Relaxed structures from a DFT study of hfac adsorbed on Al-terminated θ-CuAl2(001)

They can include metastable forms and reference structures, such as a clean host or a free molecule. Learned potentials proposed many of the starting structures, and made any amorphous part.

A slab (Al80C5Cu30F6HO2), relaxed in rev-vdW-DF2 with the first 60 atoms held:
124
Lattice="13.5152 0 0 0 13.5152 0 0 0 25" pbc="T T F"
Al 2.275 0.068 6
Al 5.474 0.428 6
Al 13.447 2.275 6
Al 3.131 2.635 6
Al 7.681 2.771 6
Al 10.88 3.131 6
Al 5.338 4.978 6
Al 8.537 5.338 6
Al 13.087 5.474 6
Al 2.771 5.834 6
Al 10.744 7.681 6
Al 0.428 8.041 6
Al 4.978 8.177 6
Al 8.177 8.537 6
Al 2.635 10.384 6
Al 5.834 10.744 6
Al 10.384 10.88 6
Al 0.068 11.24 6
Al 8.041 13.087 6
Al 11.24 13.447 6
Cu 0 0 7.218
Cu 9.461 1.352 7.218
Cu 5.406 2.703 7.218
Cu 1.352 4.055 7.218
Cu 10.812 5.406 7.218
Cu 6.758 6.758 7.218
Cu 2.703 8.109 7.218
Cu 12.164 9.461 7.218
Cu 8.109 10.812 7.218
Cu 4.055 12.164 7.218
Al 3.987 0.924 8.435
Al 7.186 1.284 8.435
Al 11.736 1.419 8.435
Al 1.419 1.779 8.435
Al 9.393 3.627 8.435
Al 12.591 3.987 8.435
Al 3.627 4.122 8.435
Al 6.826 4.482 8.435
Al 1.284 6.33 8.435
Al 4.482 6.69 8.435
Al 9.033 6.826 8.435
Al 12.232 7.186 8.435
Al 6.69 9.033 8.435
Al 9.889 9.393 8.435
Al 0.924 9.529 8.435
Al 4.122 9.889 8.435
Al 12.096 11.736 8.435
Al 1.779 12.096 8.435
Al 6.33 12.232 8.435
Al 9.529 12.591 8.435
Cu 0 0 9.653
Cu 9.461 1.352 9.653
Cu 5.406 2.703 9.653
Cu 1.352 4.055 9.653
Cu 10.812 5.406 9.653
Cu 6.758 6.758 9.653
Cu 2.703 8.109 9.653
Cu 12.164 9.461 9.653
Cu 8.109 10.812 9.653
Cu 4.055 12.164 9.653
Al 2.289 0.123 10.773
Al 5.472 0.44 10.827
Al 7.671 2.779 10.823
Al 10.913 3.134 10.774
Al 5.289 4.976 10.775
Al 8.524 5.312 10.814
Al 2.738 5.836 10.843
Al 10.698 7.691 10.751
Al 0.418 7.958 10.831
Al 8.172 8.531 10.823
Al 2.624 10.387 10.806
Al 5.825 10.706 10.807
Al 10.407 10.914 10.806
Al 0.093 11.249 10.811
Al 8.021 13.097 10.815
Al 13.46 2.307 10.862
Al 3.119 2.671 10.89
Al 4.96 8.146 10.866
Al 11.25 13.475 10.861
Al 13.065 5.405 10.965
Cu 1.354 4.091 12.025
Cu 9.454 1.351 12.132
Cu 10.811 5.37 12.122
Cu 6.753 6.739 12.148
Cu 12.208 9.432 12.131
Cu 8.119 10.801 12.125
Cu 4.063 12.167 12.113
Cu 13.495 0.065 12.151
Cu 5.355 2.72 12.16
Cu 2.697 8.085 12.157
Al 11.729 1.721 13.032
Al 4.457 6.381 13.038
Al 1 9.68 13.045
Al 3.874 0.925 13.058
Al 7.164 1.275 13.107
Al 9.342 3.633 13.094
Al 6.837 4.451 13.106
Al 9.067 6.84 13.088
Al 12.165 7.164 13.058
Al 6.633 9.042 13.093
Al 9.901 9.334 13.071
Al 4.154 9.89 13.088
Al 12.086 11.741 13.095
Al 1.795 12.194 13.125
Al 6.36 12.29 13.068
Al 9.6 12.561 13.074
Al 1.408 1.787 13.264
Al 1.646 6.255 13.438
Al 3.435 3.901 13.49
Al 13.056 3.841 13.824
O 13.475 6.712 14.239
O 0.947 2.848 14.737
C 0.019 5.422 15.032
C 2.041 3.753 15.113
C 1.52 5.191 15.203
F 11.465 6.118 15.989
H 1.953 5.733 16.059
F 3.059 1.952 16.303
C 12.737 5.686 16.284
C 2.618 3.24 16.413
F 3.692 3.999 16.78
F 12.613 4.555 17.017
F 13.275 6.639 17.093
F 1.749 3.259 17.456

A slab (Al80C5Cu30F6HO2), relaxed in rev-vdW-DF2 with the first 60 atoms held:
124
Lattice="13.5152 0 0 0 13.5152 0 0 0 25" pbc="T T F"
Al 2.275 0.068 6
Al 5.474 0.428 6
Al 13.447 2.275 6
Al 3.131 2.635 6
Al 7.681 2.771 6
Al 10.88 3.131 6
Al 5.338 4.978 6
Al 8.537 5.338 6
Al 13.087 5.474 6
Al 2.771 5.834 6
Al 10.744 7.681 6
Al 0.428 8.041 6
Al 4.978 8.177 6
Al 8.177 8.537 6
Al 2.635 10.384 6
Al 5.834 10.744 6
Al 10.384 10.88 6
Al 0.068 11.24 6
Al 8.041 13.087 6
Al 11.24 13.447 6
Cu 0 0 7.218
Cu 9.461 1.352 7.218
Cu 5.406 2.703 7.218
Cu 1.352 4.055 7.218
Cu 10.812 5.406 7.218
Cu 6.758 6.758 7.218
Cu 2.703 8.109 7.218
Cu 12.164 9.461 7.218
Cu 8.109 10.812 7.218
Cu 4.055 12.164 7.218
Al 3.987 0.924 8.435
Al 7.186 1.284 8.435
Al 11.736 1.419 8.435
Al 1.419 1.779 8.435
Al 9.393 3.627 8.435
Al 12.591 3.987 8.435
Al 3.627 4.122 8.435
Al 6.826 4.482 8.435
Al 1.284 6.33 8.435
Al 4.482 6.69 8.435
Al 9.033 6.826 8.435
Al 12.232 7.186 8.435
Al 6.69 9.033 8.435
Al 9.889 9.393 8.435
Al 0.924 9.529 8.435
Al 4.122 9.889 8.435
Al 12.096 11.736 8.435
Al 1.779 12.096 8.435
Al 6.33 12.232 8.435
Al 9.529 12.591 8.435
Cu 0 0 9.653
Cu 9.461 1.352 9.653
Cu 5.406 2.703 9.653
Cu 1.352 4.055 9.653
Cu 10.812 5.406 9.653
Cu 6.758 6.758 9.653
Cu 2.703 8.109 9.653
Cu 12.164 9.461 9.653
Cu 8.109 10.812 9.653
Cu 4.055 12.164 9.653
Al 5.512 0.411 10.739
Al 13.415 2.291 10.774
Al 3.127 2.581 10.836
Al 7.682 2.784 10.818
Al 10.885 3.131 10.809
Al 5.314 4.998 10.805
Al 8.528 5.323 10.809
Al 13.104 5.501 10.808
Al 2.782 5.852 10.819
Al 10.718 7.693 10.805
Al 0.433 8.051 10.834
Al 4.97 8.199 10.778
Al 8.17 8.543 10.838
Al 5.803 10.714 10.796
Al 10.393 10.892 10.809
Al 0.11 11.24 10.771
Al 8.044 13.085 10.829
Al 11.246 13.419 10.813
Al 2.279 0.042 10.891
Al 2.642 10.404 10.877
Cu 0.028 0.015 12.112
Cu 9.459 1.331 12.138
Cu 5.387 2.723 12.135
Cu 1.385 4.044 12.148
Cu 10.81 5.407 12.119
Cu 6.755 6.773 12.119
Cu 12.152 9.454 12.108
Cu 8.094 10.807 12.135
Cu 4.036 12.151 12.09
Cu 2.688 8.18 12.162
Al 1.46 1.78 13.047
Al 6.472 9.088 13.018
Al 0.9 9.721 13.046
Al 4.232 0.832 13.14
Al 7.163 1.235 13.079
Al 11.755 1.48 13.052
Al 9.349 3.633 13.084
Al 12.588 3.96 13.082
Al 3.688 4.304 13.052
Al 6.871 4.495 13.076
Al 1.253 6.355 13.096
Al 4.496 6.806 13.144
Al 9.049 6.88 13.074
Al 12.28 7.166 13.074
Al 9.878 9.363 13.091
Al 12.166 11.723 13.113
Al 6.323 12.265 13.051
Al 9.65 12.531 13.077
Al 3.984 9.987 13.387
Al 1.778 12.184 13.378
O 2.771 1.142 14.283
C 2.392 13.363 14.99
O 3.567 10.58 15.053
F 0.359 1.056 15.442
C 3.583 12.877 15.747
C 4.027 11.596 15.767
C 1.337 0.263 16.007
F 6.286 10.861 15.95
H 4.054 0.069 16.435
F 0.718 12.693 16.523
C 5.181 11.213 16.688
F 1.819 0.989 17.049
F 4.866 10.141 17.446
F 5.566 12.208 17.514

A slab (Al80C5Cu30F6HO2), relaxed in rev-vdW-DF2 with the first 60 atoms held:
124
Lattice="13.5152 0 0 0 13.5152 0 0 0 25" pbc="T T F"
Al 2.275 0.068 6
Al 5.474 0.428 6
Al 13.447 2.275 6
Al 3.131 2.635 6
Al 7.681 2.771 6
Al 10.88 3.131 6
Al 5.338 4.978 6
Al 8.537 5.338 6
Al 13.087 5.474 6
Al 2.771 5.834 6
Al 10.744 7.681 6
Al 0.428 8.041 6
Al 4.978 8.177 6
Al 8.177 8.537 6
Al 2.635 10.384 6
Al 5.834 10.744 6
Al 10.384 10.88 6
Al 0.068 11.24 6
Al 8.041 13.087 6
Al 11.24 13.447 6
Cu 0 0 7.218
Cu 9.461 1.352 7.218
Cu 5.406 2.703 7.218
Cu 1.352 4.055 7.218
Cu 10.812 5.406 7.218
Cu 6.758 6.758 7.218
Cu 2.703 8.109 7.218
Cu 12.164 9.461 7.218
Cu 8.109 10.812 7.218
Cu 4.055 12.164 7.218
Al 3.987 0.924 8.435
Al 7.186 1.284 8.435
Al 11.736 1.419 8.435
Al 1.419 1.779 8.435
Al 9.393 3.627 8.435
Al 12.591 3.987 8.435
Al 3.627 4.122 8.435
Al 6.826 4.482 8.435
Al 1.284 6.33 8.435
Al 4.482 6.69 8.435
Al 9.033 6.826 8.435
Al 12.232 7.186 8.435
Al 6.69 9.033 8.435
Al 9.889 9.393 8.435
Al 0.924 9.529 8.435
Al 4.122 9.889 8.435
Al 12.096 11.736 8.435
Al 1.779 12.096 8.435
Al 6.33 12.232 8.435
Al 9.529 12.591 8.435
Cu 0 0 9.653
Cu 9.461 1.352 9.653
Cu 5.406 2.703 9.653
Cu 1.352 4.055 9.653
Cu 10.812 5.406 9.653
Cu 6.758 6.758 9.653
Cu 2.703 8.109 9.653
Cu 12.164 9.461 9.653
Cu 8.109 10.812 9.653
Cu 4.055 12.164 9.653
Al 2.291 0.074 10.816
Al 5.511 0.445 10.789
Al 13.4 2.284 10.794
Al 3.131 2.601 10.789
Al 7.696 2.791 10.826
Al 10.831 3.147 10.849
Al 5.333 4.989 10.767
Al 13.072 5.502 10.792
Al 2.792 5.84 10.814
Al 10.699 7.667 10.803
Al 0.408 8.027 10.813
Al 4.994 8.225 10.785
Al 8.183 8.527 10.812
Al 2.632 10.396 10.819
Al 10.375 10.875 10.837
Al 0.075 11.229 10.824
Al 8.038 13.111 10.793
Al 11.234 13.411 10.795
Al 8.508 5.294 10.864
Al 5.847 10.768 10.871
Cu 9.506 1.352 12.094
Cu 5.436 2.738 12.105
Cu 1.357 4.06 12.113
Cu 10.729 5.332 12.148
Cu 6.76 6.754 12.115
Cu 2.675 8.122 12.125
Cu 12.132 9.447 12.136
Cu 0.024 13.492 12.126
Cu 8.095 10.838 12.152
Cu 4.113 12.182 12.151
Al 3.597 4.169 13.046
Al 4 0.953 13.088
Al 11.815 1.429 13.058
Al 1.498 1.755 13.063
Al 12.629 3.961 13.062
Al 1.16 6.366 13.067
Al 4.436 6.741 13.074
Al 12.173 7.15 13.088
Al 6.682 9.034 13.111
Al 9.819 9.241 13.071
Al 0.907 9.586 13.081
Al 4.194 9.862 13.08
Al 12.002 11.759 13.072
Al 1.811 12.042 13.086
Al 6.457 12.591 13.057
Al 9.521 12.616 13.116
Al 8.979 6.741 13.213
Al 7.342 1.628 13.289
Al 6.253 4.714 13.35
Al 9.87 3.359 13.602
O 8.153 3.016 14.348
C 7.407 4.128 14.951
O 10.424 4.099 15.203
C 8.313 5.207 15.466
C 9.657 5.045 15.695
F 5.854 2.496 15.764
H 7.808 6.034 15.968
F 11.546 6.489 16.001
C 6.636 3.556 16.137
C 10.407 6.025 16.593
F 5.814 4.494 16.672
F 9.663 7.103 16.931
F 7.435 3.1 17.133
F 10.786 5.409 17.735
